Relaxed surfaces of La2ZnSnBi3 (P-4m2)

Miller indices refer to the conventional cell with roughly a = 4.7 Å, c = 9.8 Å. A slab's termination, or an adsorbate's site, needn't be the most stable one. Unless it was free, the lattice is the bulk crystal's, which may come from another functional.

A (112) slab (9 Bi, 6 La, 3 Sn and 3 Zn atoms), relaxed in RPBE with the first 7 atoms held:
21
Lattice="6.5945 0 0 0 12.1293 0 0 0 22.1433" pbc="T T F"
Bi 1.649 10.829 10.587
La 4.946 11.497 11.02
Sn 0 2.479 11.072
Bi 3.297 2.479 11.072
La 4.946 5.591 11.123
Zn 0 8.544 11.072
Bi 1.649 6.259 11.556
Bi 4.843 0.479 7.488
Sn 4.084 3.435 8.134
Zn 3.414 10.38 8.259
La 1.481 1.138 8.362
Bi 0.364 4.351 8.431
Bi 5.101 8.069 8.617
La 1.795 7.61 8.651
Bi 5.101 9.019 13.526
La 1.795 9.478 13.492
Bi 0.364 0.608 13.712
La 1.481 3.821 13.781
Zn 3.414 6.708 13.885
Sn 4.084 1.524 14.009
Bi 4.843 4.479 14.655

A (112) slab with N added as an adsorbate (9 Bi, 6 La, 1 N, 3 Sn and 3 Zn atoms), relaxed in RPBE with the first 13 atoms held:
22
Lattice="6.5945 0 0 0 12.1293 0 0 0 22.1433" pbc="T T F"
Bi 4.843 0.479 6.238
Sn 4.084 3.435 6.884
Zn 3.414 10.38 7.009
La 1.481 1.138 7.112
Bi 0.364 4.351 7.181
La 1.795 7.61 7.401
Bi 5.101 8.069 7.367
Bi 1.649 10.829 9.337
Sn 0 2.479 9.822
Bi 3.297 2.479 9.822
Zn 0 8.544 9.822
La 4.946 11.497 9.77
La 4.946 5.591 9.873
Bi 1.689 6.425 10.484
N 4.029 10.909 11.923
La 2.116 9.831 12.296
Bi 5.365 9.044 12.443
Bi 0.499 0.752 12.51
La 1.644 3.868 12.535
Zn 3.593 6.832 12.665
Sn 4.095 0.906 12.784
Bi 4.885 4.541 13.218

A (112) slab (9 Bi, 6 La, 3 Sn and 3 Zn atoms), relaxed in RPBE with the first 13 atoms held:
21
Lattice="6.5945 0 0 0 12.1293 0 0 0 22.1433" pbc="T T F"
Bi 4.843 0.479 6.238
Sn 4.084 3.435 6.884
Zn 3.414 10.38 7.009
La 1.481 1.138 7.112
Bi 0.364 4.351 7.181
La 1.795 7.61 7.401
Bi 5.101 8.069 7.367
Bi 1.649 10.829 9.337
Sn 0 2.479 9.822
Bi 3.297 2.479 9.822
Zn 0 8.544 9.822
La 4.946 11.497 9.77
La 4.946 5.591 9.873
Bi 1.664 6.325 10.425
La 1.815 9.506 12.243
Bi 5.118 9.076 12.31
Bi 0.358 0.606 12.454
La 1.477 3.804 12.537
Zn 3.524 6.724 12.643
Sn 4.076 1.524 12.733
Bi 4.842 4.462 13.461

A (001) slab (6 Bi, 4 La, 2 Sn and 2 Zn atoms), relaxed in r2SCAN+rVV10 with the first 6 atoms held:
14
Lattice="4.5475 0 0 0 4.5475 0 0 0 33.2333" pbc="T T F"
La 0 2.274 12.707
Bi 0 0 15.313
Sn 2.274 2.274 15.313
La 2.274 0 17.92
Bi 0 2.274 18.801
Zn 0 0 20.363
La 2.274 0 8.094
Bi 0 2.274 8.055
Zn 0 0.001 10.102
Bi 2.274 4.547 11.634
Bi 2.274 4.358 21.924
La 0 2.158 22.95
Sn 2.274 0.912 24.938
Bi 0 3.853 25.874

A (001) slab (24 Bi, 16 La, 8 Sn and 8 Zn atoms), relaxed in r2SCAN+rVV10:
56
Lattice="6.4311 0 0 0 12.8622 0 0 0 35.8397" pbc="T T F"
Bi 3.308 3.374 7.636
Bi 6.339 12.704 7.636
Sn 2.78 0.531 8.137
Sn 0.436 2.685 8.137
La 4.823 1.608 10.412
La 1.681 4.764 10.408
La 1.535 11.313 10.408
La 4.823 8.039 10.817
Bi 1.608 8.039 10.863
Bi 4.903 4.84 11.049
Bi 4.744 11.237 11.049
Bi 1.608 1.608 11.26
Zn 3.297 3.28 12.785
Zn 0.097 6.377 12.773
Zn 3.119 9.701 12.773
Zn 6.35 12.798 12.785
Bi 4.823 1.608 14.309
Bi 1.657 4.827 14.332
Bi 4.823 8.039 14.254
Bi 1.558 11.251 14.332
La 1.608 1.608 15.324
La 4.859 4.831 15.347
La 1.608 8.039 15.346
La 4.787 11.247 15.347
Sn 3.206 0.006 17.917
Bi 6.421 0.002 17.908
Sn 0.009 3.209 17.917
Bi 3.225 3.213 17.908
Bi 0.01 6.434 17.931
Sn 3.225 6.437 17.923
Bi 3.206 9.644 17.931
Sn 6.422 9.64 17.923
La 4.823 1.608 20.494
La 1.644 4.816 20.493
La 4.823 8.039 20.516
La 1.572 11.262 20.493
Bi 4.873 4.819 21.508
Bi 1.608 8.039 21.53
Bi 4.774 11.258 21.508
Bi 1.608 1.608 21.586
Zn 3.312 3.27 23.066
Zn 0.081 6.367 23.055
Zn 3.134 9.711 23.055
Zn 6.335 12.808 23.066
Bi 4.823 8.039 24.58
Bi 1.687 4.806 24.791
Bi 1.528 11.271 24.791
La 1.608 1.608 25.023
Bi 4.823 1.608 24.977
La 4.897 4.882 25.432
La 1.608 8.039 25.428
La 4.75 11.196 25.432
Sn 3.651 6.962 27.702
Sn 5.996 9.116 27.702
Bi 0.092 6.273 28.203
Bi 3.123 9.805 28.203
